Zr5NbSi4 (P4/m)

Zr5NbSi4 was modelled from Zr5TaSi4 (P4/m; itself a constructed crystal) by replacing Ta by Nb.

Method
We optimised the atoms and lattice with plane-wave r2SCAN in VASP, keeping the symmetry. For comparison we relaxed it with PBEsol (VASP) and the machine-learned potential PET-OMAD-S.

Computing times, on virtual CPUs of a shared Intel Xeon server
Method | k-points | One run
r2SCAN (VASP) | 5×5×9 | 2.6 min on 2 CPUs
PBEsol (VASP) | 5×5×9 | 2.9 min on 1 CPU
mBEEF (VASP) | 5×5×9 | 6.3 min on 1 CPU
PET-OMAD-S | n/a | under 1 s on 1 CPU
One run is the wall time to compute the 10-atom cell from scratch, at fixed geometry with those k-points, plus any analysis of its bands, orbitals and charges, which differs between methods.

Optical values are for the mean permittivity over polarisations, from direct transitions, broadened by 0.1 eV or more, and lack excitons, local fields and phonons. They have a k-mesh of their own (8×8×12), which can leave them a few per cent off. Free electrons have Gaussian fillings of 0.2 eV here, and an assumed damping of 0.1 eV. In tests on known metals, the reflectance of orange or red light was typically 5 points off, but up to 30 in coloured ones such as copper and gold. In tests on known crystals, the index and extinction at 193 nm were typically 0.1 off, and at times 0.6. The density of states is a broadened average over interpolated bands, and can be 20% or more from the value at the Fermi level itself.

Structure
data_Zr5NbSi4
_symmetry_space_group_name_H-M 'P4/m'
_symmetry_Int_Tables_number 83
_cell_length_a 6.988
_cell_length_b 6.988
_cell_length_c 3.734
_cell_angle_alpha 90
_cell_angle_beta 90
_cell_angle_gamma 90
loop_
_atom_site_label
_atom_site_fract_x
_atom_site_fract_y
_atom_site_fract_z
Si1 0.3784 0.1243 0
Zr1 0 0 0
Zr2 0.1802 0.3296 0.5
Nb1 0.5 0.5 0

Stability
At 0 K, PET-OMAD-S finds no imaginary vibration in a supercell of 80 atoms.

Properties
Property | r2SCAN | PBEsol | PET-OMAD-S
Formation energy (eV/atom) | −0.919 | −0.940 | −0.941
Volume per atom (Å³) | 18.23 | 17.78 | 17.77
Reflectance at 589 nm (%) | 49.8 | 50.2 | n/a
Refractive index at 589 nm | 3.23 | 3.27 | n/a
Extinction coefficient at 193 nm | 2.41 | 2.54 | n/a
Bulk modulus (GPa) | n/a | n/a | 129
Density of states at E_F (states/eV per atom) | 0.60 | 0.63 | n/a

It has no band gap in r2SCAN, and the states at the Fermi level are mainly Zr d.